Relaxed structures: amorphous SiO2/HfO2 with an oxide layer of 50% Ge and 50% Po

Each slab has the added oxide between SiO2 below and HfO2 above. Learned potentials melted, quenched and relaxed it. DFT then relaxed only its middle, for up to 12 steps.

A slab (Ge4Hf24O112Po4Si24), relaxed in r2SCAN:
168
Lattice="10.5 0 0 0 10.5 0 0 0 29" pbc="T T F"
O 0.204 5.249 5.078
O 2.096 7.242 5.212
O 9.776 2.42 5.333
O 10 7.893 5.434
O 7.37 8.236 5.417
O 7.091 1.838 5.479
O 4.869 7.239 5.547
O 8.949 10.359 5.542
Si 0.604 6.722 5.699
Si 10.411 3.842 5.915
Si 8.625 1.405 5.965
Si 8.78 8.806 6.015
O 4.255 3.054 6.083
Si 3.409 7.758 6.056
O 3.461 9.398 6.081
Si 6.324 7.329 6.269
Si 5.748 2.313 6.366
O 1.421 3.504 6.498
O 7.015 5.874 6.458
O 9.135 4.276 6.828
O 5.224 0.851 6.887
Si 2.862 2.906 7.005
Si 3.783 0.12 7.112
O 2.651 1.291 7.074
O 6.499 3.457 7.238
Si 7.624 4.631 7.282
O 0.657 6.54 7.316
O 3.221 7.095 7.534
O 8.755 1.414 7.608
O 6.136 8.044 7.733
O 8.639 8.682 7.664
Si 1.826 6.92 8.358
O 3.176 3.6 8.463
Si 7.291 8.768 8.623
O 3.758 9.966 8.573
O 7.843 4.937 8.846
O 7.026 10.352 8.871
Si 8.183 1.019 9.076
O 1.803 5.561 9.248
O 1.354 8.181 9.252
O 7.735 2.41 9.799
Si 2.608 4.272 9.818
O 9.34 0.356 10.01
O 7.242 8.132 10.113
Si 4.038 10.433 10.094
Si 7.947 3.994 10.161
O 4.749 1.38 10.411
O 2.491 0.189 10.601
O 1.996 2.991 10.626
O 9.403 4.276 10.821
O 3.547 5.045 10.88
Ge 1.082 7.914 10.946
O 4.966 9.369 10.893
O 6.874 4.448 11.28
O 0.445 6.359 11.302
O 5.208 6.88 11.297
Si 6.091 8.234 11.294
Si 2.052 1.557 11.418
Si 9.903 0.18 11.522
O 2.705 7.7 11.583
Si 3.739 6.405 11.72
O 0.048 9.142 11.652
O 0.523 1.289 11.838
Si 9.843 5.376 11.926
Ge 4.844 1.706 12.17
O 8.598 6.35 12.331
O 8.739 0.244 12.631
O 3.138 1.526 12.644
O 4.981 3.37 12.599
O 6.78 8.39 12.742
O 6.188 0.872 12.832
Si 6.418 4.065 12.786
O 10.435 4.601 13.212
O 3.599 6.101 13.301
O 7.555 3.115 13.464
Po 8.673 7.927 13.609
Ge 7.759 1.307 13.738
O 6.055 5.244 13.851
O 0.545 7.671 14.169
O 1.244 0.045 14.265
Po 2.186 8.772 14.362
Si 4.581 5.581 14.49
O 9.3 1.897 14.68
Po 9.69 4.172 15.046
O 7.252 0.383 15.142
O 8.799 6.528 15.085
O 0.894 3.025 15.202
O 3.833 4.487 15.376
O 4.784 6.913 15.395
Po 0.446 1.06 15.871
O 0.735 5.369 16.018
O 9.393 9.062 16.061
O 1.846 8.586 16.296
Hf 10.418 7.284 16.414
O 2.449 1.807 16.518
Hf 2.308 3.873 16.53
O 6.201 8.671 16.629
Hf 7.703 9.942 16.746
Si 5.292 7.392 16.84
O 8.886 0.852 17.75
O 9.141 3.928 17.823
O 6.119 6.373 17.804
O 9.037 6.712 17.822
O 4.018 7.59 17.858
O 1.122 3.309 18.114
O 1.044 0.062 18.206
O 6.485 0.403 18.226
O 3.658 3.592 18.217
O 0.969 7.314 18.167
O 3.595 10.489 18.231
O 6.702 3.294 18.335
Hf 7.77 5.21 18.424
Hf 2.334 8.86 18.512
Hf 2.421 1.719 18.638
Ge 7.591 1.763 18.779
O 9.076 8.918 19.452
Hf 5.064 3.401 19.638
Hf 10.302 3.698 19.605
Hf 10.08 0.08 19.654
Hf 10.103 7.125 19.668
Hf 5.101 7.244 19.706
Hf 5.001 10.485 19.674
O 8.937 1.937 19.943
O 3.872 1.748 20.024
O 8.816 5.362 20.044
O 3.711 8.708 20.037
O 0.887 5.34 20.147
O 5.927 5.289 20.079
O 6.263 8.741 20.069
O 1.007 1.829 20.158
O 6.306 1.755 20.204
O 1.025 8.863 20.165
O 5.059 0.058 21.803
O 10.311 0.059 21.802
O 5.059 3.558 21.804
O 10.31 3.557 21.799
O 5.06 7.057 21.8
O 10.309 7.063 21.801
O 2.338 0.062 21.996
O 7.588 0.055 22.001
O 2.338 3.561 21.998
O 7.586 3.554 21.998
O 2.337 7.063 21.993
O 7.587 7.059 21.999
Hf 1.224 1.811 22.284
Hf 6.473 1.805 22.287
Hf 1.224 5.312 22.281
Hf 6.473 5.306 22.286
Hf 1.221 8.812 22.282
Hf 6.473 8.807 22.287
Hf 3.807 0.059 23.387
Hf 9.061 0.057 23.389
Hf 3.81 3.559 23.389
Hf 9.06 3.556 23.385
Hf 3.807 7.06 23.384
Hf 9.06 7.059 23.387
O 2.662 1.811 23.813
O 5.104 1.807 23.761
O 7.913 1.808 23.814
O 10.355 1.81 23.757
O 2.664 5.312 23.808
O 5.106 5.311 23.76
O 7.915 5.306 23.809
O 10.356 5.311 23.754
O 2.657 8.811 23.812
O 5.098 8.807 23.755
O 7.909 8.808 23.82
O 10.351 8.812 23.757

A slab (Ge4Hf24O112Po4Si24), relaxed in r2SCAN:
168
Lattice="10.5 0 0 0 10.5 0 0 0 29" pbc="T T F"
O 7.592 0.254 5.146
O 5.003 0.852 5.137
O 8.409 8.034 5.151
O 2.281 0.068 5.423
O 10.147 10.115 5.372
O 7.334 5.437 5.524
O 4.732 4.597 5.586
O 6.743 2.852 5.692
Si 8.635 9.6 5.674
Si 6.46 1.243 5.806
Si 3.574 0.929 5.935
O 3.147 2.494 5.89
O 2.041 4.934 5.86
O 9.927 5.965 5.957
Si 8.407 6.592 5.982
Si 6.264 4.363 6.141
Si 3.355 4.049 6.275
Si 0.918 10.482 6.321
Si 0.693 5.272 6.727
O 0.814 1.424 7.043
O 8.428 9.501 7.283
O 3.861 0.274 7.41
O 6.341 0.931 7.399
O 0.218 3.897 7.392
O 7.872 6.981 7.474
O 0.94 9.397 7.525
O 5.873 8.886 7.59
O 6.105 4.55 7.773
O 3.555 4.084 7.9
O 1.153 6.205 7.955
Si 7.405 8.448 7.979
Si 0.314 2.493 8.133
Si 5.293 10.36 8.051
O 9.287 2.164 8.526
Si 4.897 4.13 8.814
Si 0.543 9.439 9.096
O 1.218 2.571 9.48
O 5.319 2.751 9.543
Si 0.969 6.495 9.515
O 9.723 10.303 9.481
O 0.303 7.956 9.643
O 7.571 8.485 9.598
O 5.144 10.346 9.654
Si 9.05 1.233 9.841
O 1.844 10.057 9.843
O 4.741 5.253 9.936
O 10.411 5.49 10.233
O 2.388 6.344 10.248
O 4.451 7.848 10.159
O 7.499 1.345 10.279
Si 6.431 2.535 10.707
Si 3.929 6.403 10.712
Si 4.838 9.258 10.807
O 7.231 3.94 10.938
O 9.896 1.744 11.143
Si 0.899 2.375 11.075
Si 7.532 8.198 11.201
O 7.244 6.608 11.405
Si 2.097 10.306 11.416
O 2.018 1.401 11.706
O 6.17 9.028 11.736
Si 0.039 5.112 11.806
O 3.639 9.83 11.757
O 0.868 3.729 11.922
Si 7.492 5.127 12.013
O 5.718 2.078 12.074
O 8.753 8.732 12.086
O 4.198 6.257 12.289
O 1.016 9.549 12.318
O 9.056 5.005 12.465
O 0.977 6.198 12.519
O 6.475 4.901 13.298
Po 6.72 0.887 13.478
Hf 10.034 9.198 13.624
Si 1.414 6.739 13.981
O 2.646 7.77 14.041
O 7.833 2.44 14.146
Po 5.207 6.262 14.189
O 0.051 7.501 14.419
O 7.192 7.077 14.525
O 8.371 10.201 14.473
Po 3.085 9.812 14.639
O 1.195 2.494 14.79
O 1.93 5.434 14.841
O 5.306 1.014 14.874
O 0.979 10.162 14.887
Ge 0.994 4.066 15.395
O 9.863 4.693 15.622
Po 7.766 3.795 15.675
O 4.314 8.693 15.82
O 5.313 4.943 15.866
O 3.075 0.894 16.099
Ge 7.809 7.303 16.115
O 9.495 1.253 16.214
O 8.997 8.581 16.185
Ge 8.418 10.384 16.323
Hf 0.973 1.18 16.396
O 6.513 2.714 16.884
O 6.719 10.397 16.946
Hf 4.986 1.317 16.97
O 1.231 3.742 17.162
O 6.404 7.302 17.157
O 8.57 6.274 17.358
O 1.22 9.738 17.4
O 8.727 3.43 17.538
O 3.951 3.22 17.591
Ge 4.668 4.867 17.616
O 3.742 6.425 17.621
O 0.692 6.676 17.685
Hf 4.743 8.328 17.803
Hf 10.109 4.915 17.95
O 4.174 10.221 18.047
Hf 10.296 8.482 18.112
O 8.933 10.065 18.076
O 1.258 1.477 18.437
O 6.139 4.923 18.641
O 6.039 1.462 18.95
Hf 7.369 3.047 19.031
Hf 2.326 3.145 19.055
Hf 7.367 6.693 19.117
Hf 2.354 10.23 19.077
Hf 2.162 6.563 19.158
Hf 7.255 10.363 19.157
O 6.239 8.514 19.261
O 0.963 4.79 19.435
O 3.498 4.888 19.547
O 8.832 8.027 19.542
O 3.499 8.252 19.467
O 8.502 1.501 19.646
O 8.633 4.955 19.567
O 1.075 8.447 19.577
O 3.353 1.472 19.687
O 2.274 3.142 21.221
O 7.522 3.146 21.232
O 2.271 6.646 21.225
O 7.518 6.648 21.238
O 2.269 10.137 21.221
O 7.517 10.141 21.234
O 4.803 3.142 21.422
O 10.05 3.144 21.426
O 4.801 6.642 21.419
O 10.047 6.643 21.426
O 4.798 10.139 21.427
O 10.046 10.139 21.43
Hf 3.689 1.39 21.704
Hf 8.937 1.391 21.715
Hf 3.687 4.891 21.703
Hf 8.935 4.892 21.718
Hf 3.684 8.39 21.706
Hf 8.931 8.392 21.72
Hf 1.027 3.14 22.809
Hf 6.272 3.14 22.816
Hf 1.022 6.64 22.811
Hf 6.266 6.641 22.819
Hf 1.026 10.137 22.811
Hf 6.271 10.139 22.819
O 2.32 1.388 23.175
O 5.125 1.392 23.238
O 7.567 1.393 23.187
O 10.38 1.391 23.238
O 2.32 4.887 23.178
O 5.124 4.893 23.235
O 7.567 4.888 23.193
O 10.379 4.894 23.24
O 2.32 8.393 23.185
O 5.123 8.387 23.238
O 7.567 8.395 23.198
O 10.378 8.388 23.242

A slab (Ge4Hf24O112Po4Si24), relaxed in r2SCAN:
168
Lattice="10.5 0 0 0 10.5 0 0 0 29" pbc="T T F"
O 1.678 7.81 5.027
O 2.26 10.498 5.26
O 1.025 2.388 5.47
O 1.518 5.007 5.525
O 9.948 6.637 5.493
O 4.038 8.484 5.679
O 7.526 5.428 5.798
Si 1.042 6.544 5.809
Si 2.509 8.99 5.785
Si 2.102 1.363 6.135
O 3.497 2.172 6.125
O 5.747 3.474 6.2
Si 0.705 3.779 6.245
O 9.637 4.157 6.218
O 5.216 6.1 6.16
O 5.687 0.768 6.285
Si 9.001 5.64 6.347
Si 6.244 4.941 6.646
Si 4.978 2.168 6.74
Si 4.938 7.596 6.688
O 6.199 8.6 6.96
O 2.074 9.091 7.338
O 1.365 6.654 7.408
Si 6.011 10.142 7.427
O 1.629 1.094 7.684
O 0.963 3.523 7.847
O 8.922 6.267 7.839
O 7.383 0.137 8.094
O 9.574 1.588 8.143
O 4.189 7.248 8.056
O 6.573 4.87 8.253
Si 1.471 7.997 8.333
O 4.911 2.234 8.383
Si 0.591 2.062 8.487
O 4.709 10.22 8.452
O 7.319 2.486 8.787
O 10.448 8.305 8.76
Si 8.236 1.189 8.962
Si 9.332 7.175 9.102
Si 4.595 1.015 9.42
Si 6.974 3.87 9.468
Si 3.83 7.269 9.641
O 2.294 7.769 9.685
O 8.031 7.914 9.814
O 0.884 2.096 10.082
O 3.183 0.923 10.164
O 3.965 5.794 10.234
O 9.923 6.141 10.221
O 8.365 4.069 10.312
O 8.642 0.896 10.474
O 5.737 3.884 10.489
O 5.747 1.069 10.572
O 4.636 8.261 10.636
O 3.088 3.414 10.765
Si 2.269 2.02 10.944
Si 4.309 4.434 10.997
Si 9.004 5.234 11.209
Si 7.842 7.667 11.419
O 7.683 6.081 11.656
Si 8.724 0.965 12.073
O 9.255 8.061 12.101
Si 5.846 0.878 12.178
O 6.607 8.289 12.242
Si 5 8.603 12.17
O 10.097 0.194 12.46
O 2.065 1.62 12.477
O 4.825 10.178 12.535
O 7.318 0.3 12.56
O 4.486 4.651 12.589
O 9.841 4.915 12.554
O 8.757 2.338 12.908
O 5.562 2.232 12.996
Ge 10.304 9.075 13.013
O 1.427 8.647 13.273
O 4.209 7.863 13.353
Si 4.885 3.548 13.701
Ge 9.592 5.31 14.232
O 3.55 2.971 14.443
Hf 1.968 1.656 14.471
O 9.397 9.084 14.52
O 0.342 2.771 14.563
O 8.145 6.351 14.643
Ge 9.172 2.301 14.65
Hf 2.841 8.446 14.673
O 5.764 4.248 14.854
O 3.142 10.443 14.942
O 8.646 3.994 15.018
O 0.474 5.951 14.965
Po 7.366 8.173 15.174
O 0.607 0.472 15.745
O 8.402 1.12 15.657
O 2.942 6.732 15.826
O 0.997 8.453 16.174
Ge 10.051 9.595 16.162
Hf 7.188 4.886 16.284
O 6.263 6.837 16.26
O 4.449 8.713 16.289
O 2.346 2.216 16.577
O 8.557 8.576 16.723
Po 4.364 0.149 16.816
Po 4.067 3.469 16.812
O 6.914 3.03 17.044
Po 1.161 6.56 16.978
Hf 4.452 6.788 17.404
O 8.75 5.473 17.486
O 2.873 4.913 17.696
O 5.565 5.042 17.732
Hf 0.894 1.367 17.826
O 6.251 10.308 17.84
Hf 7.939 1.539 17.872
O 9.727 2.39 17.865
O 9.871 10.302 17.862
O 2.708 10.334 17.953
O 2.646 7.461 18.36
O 4.343 2.729 18.667
O 10.476 7.53 18.743
O 5.13 7.685 18.95
O 1.672 2.333 19.312
Hf 9.227 5.957 19.293
O 7.134 2.244 19.503
Hf 6.053 3.851 19.546
Hf 2.448 4.056 19.643
O 8.036 7.727 19.595
Hf 2.712 9.077 19.567
Hf 6.305 9.102 19.583
Hf 9.568 9.121 19.557
O 0.753 5.138 19.928
O 0.944 10.001 19.991
O 7.959 10.303 19.971
O 4.291 4.878 20.147
O 7.644 5.036 20.066
O 4.413 10.008 20.058
O 2.583 3.765 21.708
O 6.086 3.765 21.709
O 9.586 3.767 21.711
O 2.585 9.015 21.697
O 6.082 9.018 21.697
O 9.586 9.021 21.695
O 2.584 1.042 21.891
O 6.085 1.042 21.895
O 9.585 1.046 21.893
O 2.585 6.289 21.902
O 6.086 6.29 21.901
O 9.585 6.292 21.891
Hf 0.834 5.175 22.192
Hf 4.335 5.175 22.193
Hf 7.836 5.175 22.193
Hf 0.834 10.427 22.179
Hf 4.333 10.426 22.177
Hf 7.835 10.429 22.178
Hf 2.585 2.508 23.287
Hf 6.085 2.508 23.289
Hf 9.585 2.508 23.291
Hf 2.585 7.764 23.284
Hf 6.086 7.764 23.283
Hf 9.586 7.763 23.278
O 0.834 9.054 23.649
O 7.831 9.054 23.647
O 0.835 1.358 23.709
O 4.333 1.359 23.707
O 7.835 1.359 23.711
O 0.836 3.801 23.664
O 4.333 3.801 23.662
O 7.834 3.801 23.665
O 0.83 6.614 23.713
O 4.335 6.614 23.716
O 7.839 6.615 23.713
O 4.333 9.055 23.651

A slab (Ge4Hf24O112Po4Si24), relaxed in r2SCAN:
168
Lattice="10.5 0 0 0 10.5 0 0 0 30" pbc="T T F"
O 0.426 2.668 5.441
O 5.72 2.302 5.506
O 3.056 2.138 5.563
O 8.345 2.953 5.594
O 6.562 4.777 6.072
Si 6.883 3.196 6.201
Si 9.728 3.36 6.302
Si 4.426 1.811 6.354
Si 1.737 2.535 6.397
O 10.031 4.957 6.427
O 4.343 6.039 6.396
O 3.531 8.483 6.474
O 1.696 6.511 6.575
O 4.562 0.267 6.731
Si 3.181 6.99 6.976
Si 5.746 5.693 7.121
O 1.871 3.975 7.165
Si 0.891 5.282 7.267
O 1.403 1.349 7.473
O 6.633 6.939 7.609
Si 4.098 9.515 7.597
O 4.299 2.592 7.777
O 6.863 2.815 7.796
O 9.836 2.84 7.856
O 9.449 0.381 8.331
Si 0.095 1.511 8.429
O 5.412 4.876 8.482
O 5.341 8.984 8.486
Si 5.512 3.273 8.596
O 3.284 7.019 8.611
O 7.892 8.933 8.658
O 2.936 9.624 8.749
O 0.522 5.616 8.805
Si 6.588 8.017 8.813
Si 8.644 10.073 9.451
Si 2.891 8.238 9.637
O 0.379 1.773 10.034
O 5.325 2.82 10.124
O 1.389 7.878 10.087
O 7.519 0.451 10.215
Si 0.733 6.397 10.181
O 6.379 7.504 10.323
O 9.606 9.46 10.582
O 9.75 6.567 10.797
O 3.872 8.251 10.922
O 1.696 5.5 11.15
Si 5.391 8.136 11.463
Si 0.224 1.941 11.662
Si 5.551 2.985 11.716
Si 7.03 0.325 11.757
O 6.121 4.501 11.922
O 5.882 9.643 11.881
O 6.634 1.843 12.127
O 9.33 2.609 12.206
O 1.29 3.079 12.186
Si 9.718 9.703 12.185
O 0.317 0.42 12.32
Si 9.483 6.665 12.389
Si 1.338 4.683 12.5
O 4.243 2.674 12.638
O 7.965 6.287 12.746
O 5.488 7.056 12.679
O 8.257 10.279 12.685
O 9.898 8.198 12.834
O 10.349 5.347 12.937
Si 6.439 5.745 12.933
O 2.298 4.99 13.763
Po 9.009 3.36 14.138
O 5.427 0.981 14.22
Si 4.189 1.988 14.151
O 6.359 5.096 14.389
O 2.843 1.136 14.547
O 9.487 1.641 14.935
O 1.361 9.399 15.099
O 4.333 3.213 15.223
O 0.288 3.84 15.175
O 0.545 6.669 15.206
Po 5.946 9.687 15.17
Ge 1.475 5.187 15.338
Si 2.616 10.33 15.547
O 3.988 9.397 15.619
O 7.093 2.823 15.668
Ge 5.773 4.073 15.701
O 6.825 7.792 15.727
Po 0.763 8.036 16.7
O 6.405 0.302 16.804
Po 0.191 2.041 16.817
O 2.332 5.113 16.799
O 9.293 8.424 16.828
Ge 7.913 7.223 16.933
O 2.21 0.315 17.038
Ge 7.681 1.76 17.024
O 5.766 5.06 17.044
O 8.835 5.752 16.958
O 9.112 0.615 17.202
O 9.046 3.077 17.396
O 7.028 7.115 18.462
O 6.951 1.858 18.603
O 0.632 6.545 18.552
O 0.626 3.925 18.729
O 0.578 1.283 18.825
Hf 9.407 5.127 18.803
O 3.965 6.579 18.766
O 4.05 1.317 18.852
O 4.02 4.039 18.93
O 0.589 9.235 18.873
O 4.071 9.323 18.89
Hf 2.366 5.282 18.969
Hf 2.414 0.093 19.148
O 7.52 4.45 19.137
Hf 5.652 5.357 19.058
O 7.566 9.635 19.055
Hf 5.712 0.145 19.202
Hf 9.403 10.437 19.233
O 9.18 6.738 20.137
Hf 0.527 7.785 20.35
Hf 4.008 7.886 20.346
Hf 7.455 7.969 20.328
O 9.137 1.508 20.408
Hf 0.553 2.692 20.407
Hf 4.036 2.659 20.399
Hf 7.477 2.847 20.397
O 2.228 6.696 20.544
O 2.271 1.49 20.638
O 5.794 6.763 20.596
O 5.814 1.492 20.707
O 2.215 4.029 20.78
O 5.717 4.034 20.83
O 9.387 4.001 20.783
O 2.278 9.246 20.793
O 5.748 9.282 20.814
O 9.346 9.182 20.85
O 0.52 2.86 22.498
O 4.022 2.86 22.494
O 7.53 2.857 22.498
O 0.519 8.111 22.487
O 4.021 8.112 22.488
O 7.525 8.107 22.49
O 0.519 0.138 22.681
O 4.024 0.138 22.684
O 7.523 0.135 22.679
O 0.518 5.385 22.69
O 4.019 5.384 22.691
O 7.522 5.384 22.69
Hf 2.267 4.27 22.98
Hf 5.77 4.272 22.982
Hf 9.27 4.267 22.985
Hf 2.269 9.524 22.968
Hf 5.772 9.521 22.971
Hf 9.271 9.517 22.968
Hf 0.52 1.603 24.077
Hf 4.023 1.607 24.076
Hf 7.523 1.6 24.077
Hf 0.518 6.859 24.073
Hf 4.018 6.86 24.074
Hf 7.521 6.857 24.076
O 9.27 8.149 24.446
O 2.267 8.151 24.44
O 5.766 8.152 24.446
O 2.27 0.456 24.496
O 5.775 0.456 24.5
O 9.269 0.451 24.497
O 2.272 2.897 24.451
O 5.77 2.898 24.451
O 9.271 2.894 24.459
O 2.267 5.71 24.504
O 5.77 5.712 24.503
O 9.268 5.708 24.507

A slab (Ge4Hf24O112Po4Si24), relaxed in r2SCAN:
168
Lattice="10.5 0 0 0 10.5 0 0 0 30" pbc="T T F"
O 8.34 2.939 5.435
O 9.342 5.638 5.674
O 2.795 9.296 5.865
O 4.373 0.968 6.023
O 0.444 3.66 6.033
O 0.24 7.899 5.998
Si 9.357 4.074 6.121
O 2.63 5.498 6.139
O 7.881 7.636 6.395
O 5.598 9.187 6.445
Si 9.432 7.019 6.542
O 2.979 3.093 6.64
O 5.832 3.13 6.563
Si 4.148 9.952 6.57
O 5.072 6.774 6.732
Si 1.552 8.604 6.738
Si 7.42 2.819 6.843
Si 1.805 4.212 6.765
Si 4.413 2.364 6.871
Si 6.339 7.835 7.009
Si 3.541 6.37 7.188
O 8.438 3.956 7.519
O 2.469 7.542 7.602
O 0.802 9.751 7.601
O 7.462 1.465 7.776
O 9.897 6.681 8.082
O 1.189 4.68 8.222
O 3.784 10.035 8.163
O 4.423 2.023 8.46
O 3.766 5.393 8.462
O 6.7 7.83 8.587
Si 0.62 0.262 8.841
O 9.77 1.144 8.827
O 1.883 1.278 8.841
Si 3.447 0.871 9.024
Si 0.252 5.694 9.082
Si 8.202 1.289 9.231
O 4.382 7.691 9.812
Si 4.151 6.041 9.913
O 1.14 6.749 9.903
Si 5.992 7.415 9.941
O 7.832 10.379 10.042
O 10.081 4.729 10.207
O 5.76 5.797 10.179
O 0.757 9.861 10.156
O 7.84 2.502 10.253
O 3.666 0.692 10.612
O 6.899 8.041 11.08
O 3.18 5.842 11.183
Si 7.923 9.304 11.264
Si 1.746 6.604 11.39
O 9.388 8.582 11.4
Si 0.408 9.191 11.549
O 5.644 2.059 11.581
Si 7.12 2.721 11.735
Si 0.078 4.266 11.713
Si 4.36 1.181 11.99
O 0.914 2.939 11.998
O 1.546 8.096 11.968
O 6.748 4.253 12.242
O 0.901 5.581 12.306
O 9.235 4.219 12.593
O 7.451 9.812 12.701
O 0.33 10.315 12.695
O 4.815 10.325 12.75
O 7.968 1.943 12.85
Po 8.034 5.793 12.943
O 3.438 2.122 12.965
Si 6.098 9.881 13.647
Po 1.79 2.684 14.05
O 5.852 8.384 14.218
Si 0.531 10.158 14.296
O 4.439 6.082 14.421
O 9.428 5.927 14.572
O 1.597 0.82 14.717
O 7.032 5.472 14.678
O 1.069 8.726 14.693
O 6.457 0.425 14.773
Hf 8.141 1.585 14.781
Po 5.309 4.172 14.767
O 9.623 0.016 15.054
O 9.659 2.883 15.291
O 7.094 3.141 15.437
Ge 5.018 7.409 15.402
O 3.141 3.098 15.718
Po 0.598 6.919 15.722
Hf 8.664 4.513 15.98
O 3.604 8.113 16.152
O 9.567 7.951 16.392
O 4.985 4.727 16.607
O 6.12 7.285 16.819
O 7.895 0.799 16.932
O 5.128 1.656 16.918
O 10.448 5.125 16.947
Hf 9.295 9.827 17.032
Ge 3.702 2.583 17.354
O 7.485 4.85 17.542
O 1.443 7.718 17.537
Si 3.071 8.034 17.695
Ge 6.394 0.957 17.894
Ge 6.56 8.347 18.19
O 2.486 1.826 18.331
O 5.714 9.856 18.253
Hf 5.764 5.214 18.414
O 8.185 8.911 18.351
O 3.782 6.783 18.519
O 3.153 9.402 18.508
O 0.063 10.18 18.487
O 4.302 3.609 18.717
O 9.41 3.012 18.764
O 9.29 6.513 18.94
Hf 10.44 4.811 18.993
O 6.819 1.815 19.325
Hf 0.377 1.575 19.43
O 6.418 7.075 19.392
Hf 0.121 8.074 19.44
O 1.194 6.223 19.726
O 1.259 3.489 19.812
O 6.831 4.65 20.124
Hf 3.124 2.887 20.364
Hf 8.071 2.94 20.358
Hf 3.136 10.014 20.437
Hf 8.058 6.39 20.5
Hf 2.993 6.674 20.501
O 1.661 8.5 20.565
O 1.744 1.038 20.675
O 4.246 1.238 20.85
O 9.475 1.482 20.84
O 9.311 4.73 20.835
O 3.824 4.83 20.883
O 9.313 8.058 20.91
O 4.187 8.278 20.945
O 2.928 3.005 22.565
O 8.18 3.005 22.555
O 2.929 6.504 22.567
O 8.181 6.504 22.555
O 2.928 10.007 22.566
O 8.179 10.006 22.556
O 0.207 3.002 22.756
O 5.454 3 22.761
O 0.207 6.502 22.754
O 5.454 6.5 22.759
O 0.206 10 22.757
O 5.454 10 22.761
Hf 9.593 1.251 23.041
Hf 9.593 4.751 23.04
Hf 9.594 8.25 23.04
Hf 4.341 1.251 23.053
Hf 4.341 4.75 23.052
Hf 4.342 8.25 23.051
Hf 1.676 3 24.148
Hf 6.93 2.999 24.142
Hf 1.675 6.5 24.148
Hf 6.93 6.499 24.142
Hf 1.676 9.999 24.148
Hf 6.93 9.999 24.143
O 2.97 1.254 24.525
O 8.223 1.253 24.513
O 2.97 4.751 24.524
O 8.223 4.752 24.511
O 2.971 8.253 24.522
O 8.222 8.252 24.51
O 5.783 1.25 24.574
O 0.529 1.25 24.568
O 0.529 4.752 24.57
O 5.783 4.75 24.573
O 0.529 8.249 24.57
O 5.783 8.249 24.573
